Relaxed crystal structures

La4Ni3O8 (I4/mmm), relaxed in r2SCAN+U:
{"group": "I4/mmm", "cell": {"a": 4.026, "c": 25.648}, "sites": [["La", "4e", 0, 0, 0.4339], ["La", "4e", 0, 0, 0.2993], ["Ni", "2a", 0, 0, 0], ["Ni", "4e", 0, 0, 0.1196], ["O", "4c", 0, 0.5, 0], ["O", "8g", 0, 0.5, 0.1252], ["O", "4d", 0, 0.5, 0.25]]}

NaNi2O4 (P2/m), relaxed in r2SCAN+U:
{"group": "P2/m", "cell": {"a": 5.071, "b": 2.813, "c": 10.017, "beta": 102.09}, "sites": [["Na", "1a", 0, 0, 0], ["Na", "1e", 0.5, 0.5, 0], ["Ni", "2m", 0.4339, 0, 0.273], ["Ni", "2n", 0.9293, 0.5, 0.2663], ["O", "2m", 0.7429, 0, 0.1564], ["O", "2m", 0.1077, 0, 0.366], ["O", "2n", 0.2224, 0.5, 0.1708], ["O", "2n", 0.6495, 0.5, 0.3595]]}

Ni7Ti2O11 (C2/m), relaxed in r2SCAN+U:
{"group": "C2/m", "cell": {"a": 9.792, "b": 2.942, "c": 13.724, "beta": 90.5}, "sites": [["Ti", "4i", 0.9126, 0, 0.1146], ["Ni", "4i", 0.1794, 0, 0.2217], ["Ni", "4i", 0.4503, 0, 0.3171], ["Ni", "4i", 0.7255, 0, 0.4074], ["Ni", "2c", 0, 0, 0.5], ["O", "2a", 0, 0, 0], ["O", "4i", 0.2946, 0, 0.0997], ["O", "4i", 0.5335, 0, 0.181], ["O", "4i", 0.8149, 0, 0.2687], ["O", "4i", 0.0891, 0, 0.361], ["O", "4i", 0.3628, 0, 0.4546]]}

Ni7Ti2O11 (C2/m), relaxed in r2SCAN:
{"group": "C2/m", "cell": {"a": 9.736, "b": 2.932, "c": 13.687, "beta": 90.52}, "sites": [["Ti", "4i", 0.9129, 0, 0.115], ["Ni", "4i", 0.1792, 0, 0.2219], ["Ni", "4i", 0.4498, 0, 0.3173], ["Ni", "4i", 0.7251, 0, 0.4076], ["Ni", "2c", 0, 0, 0.5], ["O", "2a", 0, 0, 0], ["O", "4i", 0.2938, 0, 0.1003], ["O", "4i", 0.5336, 0, 0.1819], ["O", "4i", 0.8139, 0, 0.2698], ["O", "4i", 0.0885, 0, 0.3611], ["O", "4i", 0.3628, 0, 0.4547]]}

Ni7V2O11 (Cm), relaxed in r2SCAN+U:
{"group": "Cm", "cell": {"a": 9.785, "b": 2.927, "c": 13.632, "beta": 90.2}, "sites": [["V", "2a", 0.913, 0, 0.114], ["V", "2a", 0.0818, 0, 0.8859], ["Ni", "2a", 0.1814, 0, 0.2151], ["Ni", "2a", 0.819, 0, 0.7767], ["Ni", "2a", 0.4533, 0, 0.3118], ["Ni", "2a", 0.5504, 0, 0.6811], ["Ni", "2a", 0.7276, 0, 0.4028], ["Ni", "2a", 0.2755, 0, 0.5896], ["Ni", "2a", 0.0016, 0, 0.4964], ["O", "2a", 1.0002, 0, -0.0053], ["O", "2a", 0.3018, 0, 0.094], ["O", "2a", 0.6974, 0, 0.8966], ["O", "2a", 0.5374, 0, 0.1754], ["O", "2a", 0.4667, 0, 0.8174], ["O", "2a", 0.8181, 0, 0.2612], ["O", "2a", 0.1859, 0, 0.7283], ["O", "2a", 0.092, 0, 0.3558], ["O", "2a", 0.9117, 0, 0.6362], ["O", "2a", 0.3645, 0, 0.4498], ["O", "2a", 0.6385, 0, 0.5414]]}

Ni7Ti2O11 (P-1), relaxed in r2SCAN+U:
{"group": "P-1", "cell": {"a": 5.137, "b": 4.112, "c": 10.524, "alpha": 90.21, "beta": 103.42, "gamma": 66.74}, "sites": [["Ni", "1a", 0, 0, 0], ["Ni", "2i", 0.4525, 0.2735, 0.0902], ["Ni", "2i", 0.9056, 0.5495, 0.1854], ["Ni", "2i", 0.3425, 0.8304, 0.2791], ["Ti", "2i", 0.7813, 0.1521, 0.381], ["O", "1c", 0, 0.5, 0], ["O", "2i", 0.4481, 0.7759, 0.091], ["O", "2i", 0.9007, 0.0504, 0.1883], ["O", "2i", 0.3745, 0.3107, 0.2728], ["O", "2i", 0.7772, 0.6061, 0.3548], ["O", "2i", 0.2078, 0.8907, 0.4468]]}

Ni2Ga2O5 (C2/m), relaxed in r2SCAN+U:
{"group": "C2/m", "cell": {"a": 20.765, "b": 3.005, "c": 5.812, "beta": 98.12}, "sites": [["Ga", "4i", 0.5513, 0, 0.7757], ["Ga", "4i", 0.0946, 0, 0.2982], ["Ni", "4i", 0.6983, 0, 0.0887], ["Ni", "4i", 0.6993, 0, 0.6079], ["O", "4i", 0.0003, 0, 0.7496], ["O", "4i", 0.5981, 0, 0.0719], ["O", "4i", 0.5986, 0, 0.5277], ["O", "4i", 0.204, 0, 0.8464], ["O", "4i", 0.1921, 0, 0.349]]}

Li3Ni5O10 (C2/m), relaxed in r2SCAN+U:
{"group": "C2/m", "cell": {"a": 24.813, "b": 2.766, "c": 5.208, "beta": 110.8}, "sites": [["Li", "2d", 0, 0.5, 0.5], ["Li", "4i", 0.1108, 0, 0.4581], ["Ni", "2a", 0, 0, 0], ["Ni", "4i", 0.5988, 0, -0.042], ["Ni", "4i", 0.2002, 0, -0.024], ["O", "4i", 0.5484, 0, 0.207], ["O", "4i", 0.1467, 0, 0.1549], ["O", "4i", 0.744, 0, 0.1864], ["O", "4i", 0.3428, 0, 0.2455], ["O", "4i", 0.9481, 0, 0.2468]]}

Ni7Ti2O11 (C2/m), relaxed in r2SCAN+U:
{"group": "C2/m", "cell": {"a": 9.793, "b": 2.967, "c": 14.043, "beta": 88.9}, "sites": [["Ni", "2a", 0, 0, 0], ["Ti", "4i", 0.5685, 0, 0.1706], ["Ni", "4i", 0.8279, 0, 0.2735], ["Ni", "4i", 0.0934, 0, 0.3665], ["Ni", "4i", 0.3643, 0, 0.4548], ["O", "4i", 0.6191, 0, 0.0513], ["O", "4i", 0.9432, 0, 0.1533], ["O", "4i", 0.1839, 0, 0.2324], ["O", "4i", 0.459, 0, 0.3208], ["O", "4i", 0.7297, 0, 0.4093], ["O", "2c", 0, 0, 0.5]]}

Ni7V2O11 (P-1), relaxed in r2SCAN+U:
{"group": "P-1", "cell": {"a": 5.122, "b": 4.146, "c": 10.438, "alpha": 90.51, "beta": 104.09, "gamma": 66.67}, "sites": [["Ni", "1a", 0, 0, 0], ["Ni", "2i", 0.4548, 0.2735, 0.0914], ["Ni", "2i", 0.9135, 0.5496, 0.1865], ["Ni", "2i", 0.3489, 0.8333, 0.284], ["V", "2i", 0.8021, 0.1743, 0.379], ["O", "1c", 0, 0.5, 0], ["O", "2i", 0.4517, 0.7754, 0.0925], ["O", "2i", 0.9041, 0.051, 0.1909], ["O", "2i", 0.3805, 0.3103, 0.2737], ["O", "2i", 0.7864, 0.5999, 0.3586], ["O", "2i", 0.2007, 0.8847, 0.4469]]}

Ni7Ga2O10 (P-3m1), relaxed in r2SCAN+U:
{"group": "P-3m1", "cell": {"a": 3.014, "c": 23.912}, "sites": [["Ni", "1a", 0, 0, 0], ["Ni", "2d", "1/3", "2/3", 0.9008], ["Ni", "2d", "1/3", "2/3", 0.1984], ["Ni", "2c", 0, 0, 0.2979], ["Ga", "2d", "1/3", "2/3", 0.4178], ["O", "2d", "1/3", "2/3", 0.0496], ["O", "2c", 0, 0, 0.1488], ["O", "2d", "1/3", "2/3", 0.7521], ["O", "2d", "1/3", "2/3", 0.3434], ["O", "2d", "1/3", "2/3", 0.5537]]}

Ni7Al2O10 (P-3m1), relaxed in r2SCAN+U:
{"group": "P-3m1", "cell": {"a": 2.98, "c": 23.736}, "sites": [["Ni", "1a", 0, 0, 0], ["Ni", "2d", "1/3", "2/3", 0.899], ["Ni", "2d", "1/3", "2/3", 0.2019], ["Ni", "2c", 0, 0, 0.3031], ["Al", "2d", "1/3", "2/3", 0.4217], ["O", "2d", "1/3", "2/3", 0.0505], ["O", "2c", 0, 0, 0.1514], ["O", "2d", "1/3", "2/3", 0.7476], ["O", "2d", "1/3", "2/3", 0.3504], ["O", "2d", "1/3", "2/3", 0.554]]}

Ni2Al2O5 (C2/m), relaxed in r2SCAN+U:
{"group": "C2/m", "cell": {"a": 20.312, "b": 2.938, "c": 5.712, "beta": 98.07}, "sites": [["Al", "4i", 0.5503, 0, 0.7751], ["Al", "4i", 0.091, 0, 0.2955], ["Ni", "4i", 0.6963, 0, 0.0891], ["Ni", "4i", 0.6966, 0, 0.6035], ["O", "4i", 0.0024, 0, 0.7507], ["O", "4i", 0.5932, 0, 0.0706], ["O", "4i", 0.5935, 0, 0.5229], ["O", "4i", 0.2033, 0, 0.8444], ["O", "4i", 0.1868, 0, 0.3451]]}

Ni2Al2O5 (C2/m), relaxed in r2SCAN:
{"group": "C2/m", "cell": {"a": 20.247, "b": 2.934, "c": 5.7, "beta": 98.13}, "sites": [["Al", "4i", 0.5504, 0, 0.7752], ["Al", "4i", 0.0914, 0, 0.296], ["Ni", "4i", 0.6965, 0, 0.0892], ["Ni", "4i", 0.6972, 0, 0.6044], ["O", "4i", 0.0023, 0, 0.7503], ["O", "4i", 0.5935, 0, 0.071], ["O", "4i", 0.5941, 0, 0.5236], ["O", "4i", 0.2036, 0, 0.845], ["O", "4i", 0.1873, 0, 0.3455]]}

Ni2Al2O5 (Pmma), relaxed in r2SCAN+U:
{"group": "Pmma", "cell": {"a": 5.817, "b": 5.712, "c": 20.117}, "sites": [["Al", "2a", 0, 0, 0], ["Al", "2f", 0.25, 0.5, 0.9476], ["Al", "2e", 0.25, 0, 0.8551], ["Al", "4j", 0.0044, 0.5, 0.1981], ["Al", "2e", 0.25, 0, 0.2493], ["Al", "4k", 0.25, 0.2488, 0.7071], ["Ni", "4k", 0.25, 0.2505, 0.099], ["Ni", "4i", 0.0089, 0, 0.3953], ["Ni", "4j", 0.0114, 0.5, 0.3919], ["Ni", "4k", 0.25, 0.2515, 0.5009], ["O", "4k", 0.25, 0.233, 0.9977], ["O", "4i", -0.0004, 0, 0.0932], ["O", "4j", -0.002, 0.5, 0.1047], ["O", "4k", 0.25, 0.2701, 0.2001], ["O", "4k", 0.25, 0.2622, 0.8036], ["O", "4i", 0.9758, 0, 0.2905], ["O", "4j", 0.9613, 0.5, 0.2879], ["O", "4k", 0.25, 0.2497, 0.4004], ["O", "4k", 0.25, 0.2493, 0.6137], ["O", "2c", 0, 0, 0.5], ["O", "2d", 0, 0.5, 0.5]]}

Ni2Al2O5 (C2/m), relaxed in r2SCAN+U:
{"group": "C2/m", "cell": {"a": 9.96, "b": 2.822, "c": 7.054, "beta": 122.18}, "sites": [["Al", "4i", 0.7871, 0, 0.193], ["Ni", "4i", 0.5911, 0, 0.376], ["O", "4i", 0.3722, 0, 0.1112], ["O", "4i", 0.2146, 0, 0.3012], ["O", "2c", 0, 0, 0.5]]}
